Relaxed structures from a DFT study of interstitial H in amorphous In-Ga-Zn oxide (In:Ga:Zn = 2:3:1)

They can include metastable forms and reference structures, such as a clean host or a free molecule. Learned potentials proposed many of the starting structures, and made any amorphous part.

A periodic cell (Ga36HIn24O102Zn12, charge +1), relaxed in r2SCAN:
175
Lattice="12.983 0 0 0 12.983 0 0 0 12.983" pbc="T T T"
O 0.145 4.268 0.063
Ga 8.938 4.405 0.087
H 11.093 11.133 0.066
In 2.048 9.751 0.23
Ga 4.855 12.094 0.157
Ga 9.908 8.908 0.523
O 5.337 9.968 0.538
O 6.648 12.271 0.51
In 7.606 1.067 0.787
Ga 6.219 6.247 0.826
Ga 4.954 3.291 0.911
O 0.294 12.581 0.946
Ga 11.953 5.385 0.962
Zn 7.222 10.512 1.005
Zn 1.808 3.515 1.067
O 12.607 7.142 1.105
O 4.286 0.4 1.415
O 11.709 2.245 1.381
O 8.777 3.058 1.357
O 11.261 9.846 1.447
In 2.25 12.911 1.594
O 5.812 4.752 1.782
O 3.073 8.873 1.836
O 9.348 0.22 1.915
In 2.107 6.877 1.969
O 6.326 7.636 1.975
O 9.231 8.007 1.96
Ga 4.891 8.803 1.997
O 0.706 9.982 1.996
Ga 10.122 1.924 2.103
O 1.682 1.847 2.194
Zn 12.225 11.47 2.222
O 1.562 4.905 2.393
Ga 12.325 8.522 2.365
O 4.252 2.875 2.554
O 6.824 1.666 2.721
Ga 12.857 1.68 2.667
O 11.571 5.129 2.743
Ga 5.092 1.116 2.936
O 7.813 10.615 2.907
O 3.744 6.604 3.239
Ga 9.086 11.999 3.279
O 12.248 0.098 3.399
In 7.784 3.421 3.389
O 0.812 7.789 3.42
Ga 9.382 9.129 3.418
O 2.506 11.776 3.407
O 8.415 5.399 3.477
Ga 0.177 4.636 3.565
In 4.63 4.744 3.613
Zn 7.191 6.915 3.582
Ga 1.684 10.077 3.554
O 9.715 2.448 3.823
O 5.211 9.307 3.753
O 5.39 12.217 3.829
O 11.123 8.207 3.901
O 10.274 10.718 3.864
In 10.233 6.249 3.95
O 0.187 2.903 4.056
Ga 6.344 10.701 4.064
Zn 2.253 2.358 4.185
O 3.992 1.189 4.503
O 8.346 8.141 4.657
O 0.27 10.728 4.726
Ga 3.738 12.317 4.687
O 6.222 3.791 4.835
O 8.514 12.892 4.779
O 5.785 6.372 4.947
In 4.159 7.835 4.942
O 2.465 9.16 4.962
O 3.395 3.81 5.128
O 0.51 5.573 5.127
Ga 9.704 1.269 5.227
Ga 1.067 7.415 5.208
Zn 11.555 9.843 5.275
In 12.981 12.799 5.351
O 1.502 1.197 5.664
O 10.826 5.27 5.693
O 6.932 10.614 5.812
In 5.118 2.288 6
O 11.088 0.423 6.073
O 2.604 6.815 6.137
O 0.017 8.505 6.313
Ga 7.498 12.303 6.275
O 8.912 2.485 6.356
Ga 2.79 4.999 6.39
Ga 6.28 5.168 6.378
In 7.133 8.416 6.354
O 3.394 11.664 6.363
O 6.446 0.788 6.601
Ga 10.021 3.916 6.649
Ga 12.629 4.786 6.571
In 1.57 10.187 6.62
O 5.054 8.522 6.77
O 10.599 10.566 6.902
O 11.73 3.254 7.067
Ga 1.773 2.124 7.229
O 7.312 6.48 7.236
O 0.414 11.767 7.208
O 1.488 4.002 7.264
O 6.246 3.493 7.439
O 4.391 5.372 7.382
O 3.613 1.676 7.454
Ga 10.539 12.334 7.516
O 8.702 12.665 7.643
Zn 4.561 10.175 7.823
Ga 3.699 12.847 7.846
O 12.802 6.093 7.888
Ga 12.242 7.835 7.88
In 7.816 1.718 8.025
O 10.417 7.888 7.97
O 9.278 4.652 8.081
O 7.998 9.165 8.137
O 2.755 9.296 8.114
Zn 9.072 6.517 8.182
Ga 9.794 9.602 8.233
In 4.053 7.358 8.364
O 5.208 11.917 8.394
O 0.798 1.46 8.621
In 11.756 2.122 8.829
Ga 0.57 12.569 8.868
O 11.568 12.979 8.886
In 5.046 4.139 9.054
O 12.814 9.068 9.117
O 2.497 12.289 9.113
O 9.611 2.091 9.298
O 5.199 9.029 9.43
In 0.648 5.367 9.632
Ga 7.018 9.382 9.647
O 2.329 6.982 9.725
O 6.81 1.119 9.756
Zn 8.889 4.098 9.823
O 10.065 10.463 9.827
In 1.755 8.987 9.949
O 4.943 6.102 9.963
Ga 6.035 12.461 9.957
O 12.406 3.718 10.055
O 6.882 4.153 10.189
O 4.338 2.636 10.315
O 9.088 6.218 10.26
O 7.214 11.083 10.341
O 2.268 4.469 10.545
O 0.435 11.686 10.545
In 6.976 6.188 10.829
O 12.314 6.481 10.845
In 11.856 9.96 10.814
Zn 2.993 11.724 10.877
Zn 6.215 2.424 11.034
Ga 9.75 1.72 11.123
O 7.09 8.269 11.122
Ga 2.822 2.874 11.289
Ga 10.53 6.618 11.331
O 3.212 9.652 11.334
O 4.779 12.406 11.3
O 11.595 1.592 11.44
In 8.995 11.48 11.39
In 3.342 5.997 11.501
O 9.256 3.407 11.596
Ga 12.762 3.056 11.726
In 5.114 8.854 11.677
O 0.584 9.22 11.813
O 1.329 1.934 11.873
O 10.675 8.369 11.917
In 12.811 0.017 12.023
O 8.768 0.483 11.98
O 11.12 11.535 12.156
Zn 0.276 7.34 12.26
O 5.002 6.883 12.544
O 7.591 5.624 12.782
O 2.126 7.017 12.847
O 6.185 2.387 12.911
O 3.439 3.788 12.887
O 10.408 5.561 12.941
O 8.72 10.169 12.937
O 2.892 11.674 12.978

A periodic cell (Ga36HIn24O102Zn12, charge +1), relaxed in HSE06:
175
Lattice="12.983 0 0 0 12.983 0 0 0 12.983" pbc="T T T"
O 2.923 11.673 0.005
O 0.114 4.241 0.076
Ga 8.927 4.405 0.088
H 11.102 11.134 0.057
In 2.056 9.774 0.233
Ga 4.866 12.107 0.162
Ga 9.925 8.942 0.524
O 5.361 9.957 0.528
O 6.648 12.277 0.521
In 7.604 1.064 0.785
Ga 6.194 6.233 0.823
Ga 4.947 3.264 0.919
O 0.341 12.556 0.897
Ga 11.94 5.382 0.959
Zn 7.238 10.519 0.996
Zn 1.802 3.521 1.066
O 12.563 7.141 1.1
O 4.291 0.396 1.431
O 11.695 2.211 1.413
O 8.776 3.059 1.361
O 11.287 9.851 1.462
In 2.264 12.916 1.594
O 5.788 4.741 1.772
O 3.099 8.828 1.763
O 9.33 0.219 1.937
O 9.204 8.053 1.933
In 2.124 6.874 1.967
O 6.307 7.604 1.981
Ga 4.902 8.797 1.98
O 0.737 9.973 2.003
Ga 10.104 1.916 2.119
O 1.68 1.839 2.184
Zn 12.269 11.475 2.182
O 1.549 4.917 2.384
Ga 12.321 8.507 2.37
O 4.255 2.868 2.568
O 6.822 1.674 2.707
Ga 12.866 1.682 2.68
O 11.572 5.112 2.739
Ga 5.1 1.111 2.949
O 7.78 10.628 2.908
O 3.738 6.586 3.244
Ga 9.064 11.983 3.287
O 12.307 0.077 3.386
In 7.781 3.422 3.381
O 0.806 7.773 3.405
Ga 9.36 9.104 3.424
O 2.499 11.799 3.418
O 8.427 5.396 3.484
Ga 0.181 4.636 3.561
In 4.636 4.737 3.615
Zn 7.188 6.903 3.591
Ga 1.663 10.114 3.579
O 5.192 9.302 3.739
O 9.688 2.443 3.835
O 5.377 12.214 3.847
O 11.096 8.168 3.89
O 10.226 10.688 3.886
In 10.253 6.202 3.965
O 0.209 2.908 4.051
Ga 6.321 10.693 4.067
Zn 2.275 2.361 4.179
O 4.017 1.196 4.522
O 8.294 8.165 4.659
O 0.252 10.724 4.738
Ga 3.731 12.332 4.701
O 6.237 3.781 4.821
O 8.506 12.891 4.781
O 5.761 6.35 4.941
In 4.146 7.829 4.929
O 2.458 9.173 4.952
O 3.418 3.82 5.137
O 0.462 5.58 5.121
Ga 9.689 1.266 5.234
Ga 1.047 7.404 5.189
Zn 11.53 9.846 5.269
In 0.008 12.794 5.347
O 1.504 1.189 5.648
O 10.815 5.255 5.713
O 6.905 10.626 5.817
O 11.085 0.396 6.033
In 5.134 2.296 6.012
O 2.589 6.807 6.082
O 0.02 8.493 6.314
Ga 7.489 12.309 6.267
O 8.937 2.467 6.398
Ga 2.802 5.009 6.392
Ga 6.283 5.181 6.363
In 7.124 8.431 6.366
O 3.395 11.664 6.371
O 6.47 0.811 6.62
Ga 12.643 4.778 6.584
In 1.563 10.165 6.62
Ga 10.026 3.91 6.682
O 5.047 8.514 6.757
O 10.606 10.558 6.917
O 11.733 3.256 7.084
Ga 1.778 2.121 7.207
O 1.489 3.994 7.222
O 7.323 6.491 7.205
O 0.438 11.761 7.198
O 3.61 1.665 7.438
O 6.211 3.544 7.418
O 4.357 5.417 7.413
Ga 10.548 12.331 7.493
O 8.712 12.649 7.627
Zn 4.553 10.183 7.802
O 12.816 6.085 7.905
Ga 12.251 7.828 7.883
Ga 3.688 12.847 7.853
In 7.858 1.669 8.047
O 10.429 7.889 7.981
O 9.288 4.66 8.102
O 8.005 9.16 8.145
O 2.748 9.298 8.114
Zn 9.07 6.522 8.186
Ga 9.8 9.597 8.245
In 4.067 7.38 8.381
O 5.197 11.926 8.404
O 0.799 1.456 8.592
O 11.575 0.011 8.847
In 11.768 2.122 8.83
Ga 0.574 12.571 8.854
In 5.062 4.185 9.048
O 12.827 9.043 9.134
O 2.496 12.299 9.129
O 9.625 2.087 9.313
O 5.2 9.046 9.422
Ga 7.014 9.396 9.646
In 0.623 5.378 9.665
O 2.345 7 9.73
O 6.813 1.126 9.757
Zn 8.883 4.105 9.838
O 10.083 10.461 9.831
O 4.956 6.126 9.973
In 1.764 8.989 9.952
Ga 6.046 12.466 9.953
O 12.415 3.706 10.056
O 6.879 4.177 10.19
O 4.331 2.696 10.294
O 9.079 6.235 10.276
O 7.239 11.098 10.319
O 0.403 11.69 10.522
O 2.241 4.5 10.578
In 6.98 6.2 10.844
In 11.872 9.962 10.81
O 12.302 6.475 10.873
Zn 3.036 11.722 10.875
Zn 6.195 2.445 11.025
Ga 9.76 1.724 11.136
O 7.069 8.277 11.112
Ga 2.821 2.898 11.284
O 3.22 9.652 11.332
O 4.805 12.414 11.306
Ga 10.519 6.632 11.35
In 9.013 11.486 11.378
O 11.6 1.587 11.452
In 3.335 6.026 11.486
O 9.251 3.403 11.604
Ga 12.772 3.046 11.722
In 5.112 8.852 11.681
O 1.334 1.933 11.835
O 0.605 9.232 11.814
O 10.684 8.384 11.922
In 12.815 0.013 12.002
O 8.784 0.477 11.981
O 11.135 11.529 12.151
Zn 0.271 7.359 12.277
O 4.991 6.888 12.539
O 7.571 5.612 12.785
O 6.179 2.372 12.908
O 3.436 3.745 12.897
O 10.392 5.56 12.945
O 2.104 6.961 12.852
O 8.743 10.199 12.928

A periodic cell (Ga36HIn24O102Zn12, charge -1), relaxed in r2SCAN:
175
Lattice="12.983 0 0 0 12.983 0 0 0 12.983" pbc="T T T"
O 0.205 4.15 0.03
Ga 8.848 4.358 0.059
O 2.902 11.671 0.067
Ga 4.77 12.185 0.136
In 1.951 9.815 0.234
Ga 9.668 8.695 0.545
O 5.367 10.002 0.491
O 6.539 12.357 0.518
In 7.568 1.115 0.786
Ga 6.16 6.244 0.771
O 0.27 12.323 0.779
Ga 4.884 3.257 0.902
Ga 11.973 5.178 0.947
O 12.655 6.926 1.032
Zn 7.216 10.652 1.022
Zn 1.803 3.423 1.103
Zn 11.766 11.153 1.248
O 4.144 0.558 1.33
O 8.71 3.076 1.357
In 2.085 0.029 1.506
O 11.115 9.365 1.481
O 11.696 2.383 1.57
O 5.673 4.775 1.714
O 3.103 8.808 1.657
O 9.182 0.357 1.931
In 2.184 6.88 1.867
Ga 4.891 8.903 1.948
O 6.167 7.584 1.967
O 8.928 7.88 2.006
O 0.615 9.741 2.035
Ga 10.065 1.953 2.131
O 1.466 1.827 2.344
O 1.739 4.896 2.338
Ga 12.306 8.224 2.363
H 10.949 11.893 2.471
O 4.129 2.915 2.556
O 6.701 1.733 2.697
O 11.711 5.048 2.761
Ga 4.995 1.148 2.884
O 7.893 10.749 2.852
Ga 12.69 2.062 3.051
Ga 9.434 11.893 3.22
O 3.649 6.647 3.338
O 2.428 11.872 3.333
O 0.725 7.353 3.401
In 7.76 3.357 3.453
O 8.348 5.34 3.453
Zn 7.196 6.925 3.499
Ga 9.444 8.887 3.477
Ga 1.436 10.328 3.549
In 4.582 4.796 3.588
Ga 0.41 4.995 3.586
O 5.212 9.425 3.702
O 5.327 12.226 3.661
O 9.689 2.575 3.844
O 11.079 7.877 3.818
In 10.221 5.983 3.898
Ga 6.431 10.805 3.983
O 11.759 0.821 4.074
Zn 2.294 2.449 4.204
O 10.116 10.391 4.226
O 0.361 3.281 4.257
O 4.003 1.207 4.514
Ga 3.729 12.328 4.593
O 8.27 8.057 4.689
O 6.175 3.838 4.809
O 2.28 9.194 4.82
O 0.215 10.96 4.83
O 8.943 12.832 4.789
O 5.772 6.432 4.924
In 4.177 7.944 4.891
O 3.372 3.898 5.119
Ga 10.115 1.266 5.163
Ga 1.129 7.548 5.214
O 0.749 5.65 5.304
Zn 11.552 9.979 5.415
In 12.948 12.963 5.607
O 1.546 1.283 5.702
O 10.891 5.204 5.689
O 7.001 10.695 5.73
In 5.228 2.278 5.954
O 2.676 6.993 6.247
Ga 7.767 12.316 6.173
O 9.067 2.376 6.33
Ga 2.726 5.111 6.33
In 7.1 8.457 6.332
O 12.961 8.586 6.305
O 3.407 11.69 6.279
O 6.614 0.776 6.45
Ga 6.224 5.224 6.355
Ga 12.659 4.785 6.534
O 11.195 0.593 6.623
In 1.61 10.272 6.604
Ga 10.065 3.857 6.656
O 5.024 8.627 6.737
O 11.797 3.276 7.095
O 10.7 10.614 7.106
Ga 1.877 2.201 7.26
O 4.395 5.378 7.302
O 7.25 6.517 7.263
O 0.434 11.768 7.329
O 3.723 1.727 7.413
O 6.292 3.505 7.396
O 1.558 4.063 7.367
Ga 3.821 12.889 7.748
Ga 10.586 12.314 7.847
O 8.73 12.585 7.754
O 12.742 6.097 7.878
Ga 12.199 7.843 7.864
O 10.361 7.861 7.911
Zn 4.559 10.22 7.898
In 7.898 1.66 7.971
O 9.229 4.606 8.031
Zn 9.023 6.476 8.147
O 7.943 9.221 8.113
O 2.717 9.373 8.13
Ga 9.747 9.566 8.244
In 3.97 7.388 8.264
O 5.306 11.952 8.333
O 0.849 1.46 8.581
In 11.78 2.026 8.744
Ga 0.755 12.584 8.943
In 5.027 4.134 8.966
O 2.654 12.358 9.014
O 12.706 9.005 9.198
O 11.691 12.899 9.247
O 9.672 2.033 9.291
O 5.183 9.076 9.436
In 0.613 5.274 9.564
O 6.801 1.158 9.7
O 2.267 7.007 9.653
Ga 7.012 9.446 9.658
Zn 8.806 4.065 9.778
O 4.9 6.128 9.831
O 9.982 10.341 9.878
O 12.403 3.598 10.046
In 1.676 9.018 9.963
Ga 6.046 12.489 9.96
O 6.816 4.197 10.161
O 9.053 6.124 10.229
O 4.332 2.655 10.259
O 7.216 11.121 10.404
O 2.254 4.443 10.493
O 0.84 11.682 10.61
In 6.913 6.219 10.797
O 12.279 6.387 10.815
Zn 2.912 11.766 10.874
Zn 6.203 2.452 10.998
In 11.654 9.663 10.968
Ga 9.746 1.697 11.128
O 7.076 8.283 11.087
Ga 2.819 2.845 11.251
In 3.342 6.011 11.349
Ga 10.502 6.426 11.325
O 3.145 9.653 11.341
O 4.725 12.438 11.26
In 9.063 11.445 11.475
O 9.081 3.341 11.555
O 11.531 1.575 11.667
Ga 12.815 2.933 11.706
In 5.079 8.895 11.66
O 1.37 1.83 11.801
O 10.465 8.155 11.942
O 0.507 9.121 11.859
In 12.636 12.819 11.858
O 8.74 0.453 11.956
Zn 0.318 7.182 12.219
O 11.151 11.343 12.176
O 5.043 6.85 12.389
O 7.587 5.665 12.765
O 2.156 6.909 12.753
O 6.158 2.427 12.88
O 3.381 3.68 12.868
O 10.418 5.374 12.928
O 8.642 10.084 12.946

A periodic cell (Ga36HIn24O102Zn12, charge -1), relaxed in HSE06:
175
Lattice="12.983 0 0 0 12.983 0 0 0 12.983" pbc="T T T"
O 0.187 4.134 0.042
Ga 8.845 4.355 0.062
O 2.903 11.664 0.078
Ga 4.756 12.222 0.125
In 1.99 9.791 0.23
Ga 9.674 8.736 0.549
O 5.38 9.958 0.493
O 6.519 12.354 0.502
In 7.559 1.098 0.78
Ga 6.145 6.223 0.773
O 0.249 12.409 0.795
Ga 4.887 3.234 0.907
Ga 11.968 5.174 0.948
O 12.638 6.918 1.041
Zn 7.207 10.65 1.011
Zn 1.807 3.43 1.103
O 4.131 0.556 1.342
Zn 11.826 11.148 1.28
O 8.704 3.076 1.358
In 2.085 0.011 1.52
O 11.134 9.368 1.481
O 11.672 2.368 1.582
O 5.671 4.752 1.712
O 3.109 8.794 1.662
O 9.16 0.357 1.932
In 2.174 6.879 1.89
O 6.148 7.54 1.984
O 8.893 7.936 1.983
Ga 4.897 8.875 1.95
O 0.628 9.807 1.993
Ga 10.045 1.944 2.143
O 1.47 1.817 2.33
O 1.692 4.908 2.338
Ga 12.293 8.22 2.359
H 10.921 11.897 2.469
O 4.123 2.911 2.56
O 6.688 1.736 2.67
O 11.705 5.024 2.758
O 7.857 10.777 2.849
Ga 4.994 1.142 2.891
Ga 12.696 2.016 3.025
Ga 9.411 11.873 3.212
O 3.649 6.627 3.328
O 2.417 11.882 3.349
In 7.747 3.354 3.431
O 0.746 7.483 3.382
O 8.358 5.331 3.455
Zn 7.189 6.906 3.516
Ga 9.433 8.848 3.488
Ga 1.44 10.317 3.542
In 4.591 4.785 3.588
Ga 0.383 4.91 3.593
O 5.21 9.401 3.703
O 5.308 12.218 3.671
O 11.046 7.818 3.788
O 9.655 2.556 3.854
In 10.233 5.922 3.921
Ga 6.408 10.796 3.984
O 11.76 0.803 4.062
Zn 2.314 2.441 4.194
O 10.104 10.36 4.21
O 0.36 3.22 4.256
O 4.033 1.213 4.53
Ga 3.716 12.341 4.602
O 8.224 8.073 4.693
O 6.18 3.809 4.787
O 2.291 9.218 4.83
O 0.211 10.955 4.816
O 8.949 12.813 4.787
O 5.739 6.394 4.919
In 4.159 7.928 4.883
O 3.369 3.921 5.108
Ga 10.117 1.248 5.156
Ga 1.102 7.548 5.198
O 0.643 5.678 5.254
Zn 11.546 10.003 5.413
In 12.961 12.954 5.584
O 1.563 1.253 5.682
O 10.872 5.172 5.714
O 6.985 10.704 5.73
In 5.265 2.272 5.97
O 2.641 6.977 6.191
Ga 7.774 12.31 6.165
Ga 2.751 5.117 6.337
In 7.091 8.474 6.344
O 12.961 8.587 6.308
O 3.413 11.693 6.283
O 9.099 2.341 6.369
Ga 6.214 5.241 6.355
O 6.655 0.789 6.479
O 11.212 0.568 6.588
Ga 12.665 4.789 6.555
In 1.615 10.268 6.593
Ga 10.069 3.833 6.697
O 5.015 8.612 6.727
O 11.803 3.286 7.137
O 10.715 10.598 7.117
Ga 1.883 2.197 7.224
O 7.256 6.533 7.238
O 1.551 4.057 7.305
O 4.363 5.438 7.337
O 0.453 11.766 7.312
O 3.725 1.72 7.39
O 6.238 3.574 7.372
O 8.761 12.549 7.74
Ga 3.816 12.892 7.745
Ga 10.622 12.306 7.823
O 12.768 6.103 7.896
Ga 12.21 7.848 7.867
O 10.373 7.857 7.925
Zn 4.551 10.227 7.882
In 7.968 1.582 8.004
O 9.219 4.601 8.047
Zn 9.022 6.473 8.143
O 7.951 9.223 8.114
O 2.711 9.374 8.124
In 3.983 7.415 8.286
Ga 9.755 9.559 8.254
O 5.298 11.961 8.338
O 0.861 1.462 8.55
In 11.807 2.029 8.768
Ga 0.763 12.591 8.925
In 5.041 4.19 8.972
O 2.654 12.356 9.005
O 12.716 8.992 9.216
O 11.711 12.906 9.216
O 9.697 2.018 9.306
O 5.187 9.094 9.428
In 0.588 5.293 9.604
O 6.808 1.156 9.698
O 2.291 7.041 9.664
Ga 7.011 9.46 9.652
Zn 8.802 4.078 9.797
O 4.915 6.159 9.85
O 9.994 10.328 9.886
In 1.686 9.033 9.961
Ga 6.044 12.49 9.959
O 12.422 3.599 10.056
O 4.329 2.717 10.239
O 6.817 4.219 10.167
O 9.053 6.137 10.245
O 7.228 11.133 10.39
O 2.244 4.495 10.516
O 0.848 11.72 10.607
In 6.921 6.23 10.816
O 12.273 6.39 10.848
Zn 2.907 11.784 10.873
Zn 6.187 2.468 10.983
In 11.663 9.651 10.974
Ga 9.763 1.699 11.142
O 7.063 8.289 11.07
Ga 2.826 2.891 11.247
In 3.338 6.058 11.348
Ga 10.494 6.439 11.348
O 3.161 9.648 11.339
O 4.719 12.458 11.254
In 9.082 11.447 11.463
O 11.556 1.564 11.642
O 9.097 3.339 11.562
Ga 12.833 2.924 11.709
In 5.09 8.894 11.661
O 1.396 1.858 11.773
O 0.53 9.136 11.853
In 12.632 12.806 11.865
O 8.764 0.444 11.955
O 10.47 8.167 11.955
Zn 0.321 7.206 12.244
O 11.171 11.329 12.16
O 5.042 6.857 12.394
O 7.572 5.649 12.767
O 2.157 6.908 12.778
O 6.147 2.398 12.871
O 3.39 3.67 12.879
O 10.409 5.376 12.938
O 8.652 10.117 12.938

A periodic cell (Ga36HIn24O102Zn12, charge +1), relaxed in r2SCAN:
175
Lattice="12.983 0 0 0 12.983 0 0 0 12.983" pbc="T T T"
O 0.176 4.287 0.046
Ga 8.899 4.383 0.083
O 2.823 11.661 0.054
In 2.009 9.72 0.2
Ga 4.774 12.111 0.159
Ga 9.641 8.696 0.421
O 6.572 12.306 0.536
O 5.259 9.985 0.562
H 11.469 10.185 0.608
In 7.599 1.078 0.774
Ga 6.236 6.316 0.819
Ga 5.01 3.394 0.891
Zn 1.839 3.484 1.028
Ga 11.95 5.305 0.983
Zn 7.145 10.555 1.022
O 12.646 7.059 1.086
O 0.145 12.587 1.13
O 11.14 9.523 1.252
O 4.213 0.469 1.369
O 8.765 3.081 1.386
O 11.713 2.405 1.479
In 2.163 12.971 1.554
O 5.881 4.818 1.804
O 9.339 0.281 1.889
In 2.112 6.863 1.96
O 6.303 7.704 1.975
O 9.135 7.933 1.992
Ga 4.823 8.827 2.032
O 2.974 8.995 1.95
O 0.543 9.949 1.992
Ga 10.123 1.965 2.132
O 1.653 1.879 2.268
Ga 12.342 8.426 2.34
O 1.621 4.888 2.391
O 4.257 2.946 2.503
Zn 12.272 11.556 2.647
O 6.811 1.685 2.713
Ga 12.833 1.805 2.779
O 11.606 5.178 2.787
Ga 5.061 1.173 2.867
O 7.849 10.625 2.915
O 3.785 6.686 3.194
Ga 9.112 12.036 3.223
O 2.491 11.78 3.344
In 7.782 3.435 3.397
O 0.811 7.726 3.414
Ga 9.387 9.16 3.362
Ga 1.736 10.048 3.434
O 8.419 5.412 3.535
Zn 7.227 6.958 3.546
O 12.102 0.322 3.589
Ga 0.237 4.717 3.586
In 4.638 4.797 3.598
O 10.423 10.777 3.581
O 5.391 12.227 3.742
O 11.117 8.243 3.849
O 5.193 9.348 3.775
O 9.697 2.45 3.86
In 10.235 6.26 3.988
Ga 6.351 10.733 4.059
Zn 2.271 2.405 4.209
O 0.226 3.01 4.159
O 4.013 1.217 4.465
O 0.213 10.836 4.58
Ga 3.743 12.334 4.598
O 8.387 8.188 4.651
O 6.219 3.817 4.824
O 8.629 12.827 4.804
O 5.803 6.412 4.936
O 2.415 9.172 4.937
In 4.17 7.866 4.96
O 3.405 3.864 5.103
Ga 9.771 1.247 5.249
O 0.543 5.625 5.166
Ga 1.099 7.465 5.219
Zn 11.619 9.843 5.268
In 0.003 12.868 5.45
O 1.549 1.22 5.686
O 10.847 5.26 5.714
O 6.951 10.618 5.794
In 5.175 2.28 5.972
O 2.634 6.85 6.144
O 11.117 0.477 6.232
In 7.121 8.403 6.328
O 0.025 8.556 6.302
O 3.427 11.685 6.283
Ga 7.554 12.279 6.287
O 8.944 2.441 6.385
Ga 2.808 5.027 6.391
Ga 6.289 5.174 6.364
O 6.505 0.778 6.571
Ga 12.65 4.788 6.571
In 1.656 10.252 6.605
Ga 10.048 3.881 6.653
O 5.054 8.538 6.789
O 10.58 10.568 6.83
O 11.763 3.264 7.106
O 7.341 6.472 7.204
O 0.408 11.738 7.228
Ga 1.834 2.144 7.25
O 1.526 4.018 7.286
O 3.677 1.692 7.433
O 6.257 3.496 7.424
O 4.411 5.392 7.376
Ga 10.571 12.296 7.601
O 8.727 12.622 7.686
Ga 3.771 12.85 7.775
O 12.818 6.095 7.9
Ga 12.251 7.836 7.858
O 10.417 7.86 7.891
Zn 4.582 10.177 7.893
In 7.85 1.672 8.047
O 9.267 4.599 8.071
O 7.964 9.158 8.106
O 2.76 9.305 8.116
Ga 9.763 9.566 8.136
Zn 9.093 6.468 8.15
In 4.05 7.368 8.383
O 5.27 11.923 8.363
O 0.838 1.455 8.612
In 11.794 2.078 8.834
Ga 0.648 12.57 8.911
In 5.053 4.141 9.038
O 2.559 12.239 8.983
O 11.639 12.909 8.972
O 12.778 9.059 9.126
O 9.671 2.038 9.334
O 5.22 9.044 9.454
In 0.66 5.311 9.628
O 2.331 7.013 9.742
Ga 7.057 9.399 9.662
O 9.991 10.38 9.748
O 6.812 1.094 9.768
Zn 8.875 4.039 9.814
O 4.957 6.107 9.96
In 1.731 9.015 9.951
Ga 6.01 12.441 9.99
O 12.468 3.627 10.116
O 6.884 4.151 10.179
O 9.092 6.124 10.224
O 4.37 2.638 10.312
O 7.214 11.086 10.398
O 2.335 4.501 10.499
O 0.741 11.866 10.683
In 6.986 6.188 10.803
O 12.322 6.449 10.829
In 11.676 9.709 10.825
Zn 2.825 11.832 10.896
Zn 6.24 2.426 11.025
O 7.101 8.255 11.115
Ga 9.803 1.688 11.168
Ga 2.904 2.953 11.324
Ga 10.537 6.451 11.304
O 3.179 9.652 11.347
O 4.696 12.378 11.29
In 9.057 11.426 11.432
In 3.369 6.031 11.511
O 11.636 1.52 11.576
O 9.213 3.358 11.606
In 5.114 8.902 11.671
Ga 12.844 2.956 11.793
O 10.478 8.205 11.847
O 0.51 9.184 11.802
O 8.798 0.446 12.004
O 1.502 2.059 12.096
O 11.091 11.255 12.111
Zn 0.311 7.271 12.25
In 12.548 12.712 12.163
O 5.004 6.939 12.555
O 7.608 5.667 12.775
O 6.22 2.446 12.906
O 3.531 3.973 12.866
O 2.175 7.126 12.861
O 8.564 10.064 12.912
O 10.41 5.485 12.952
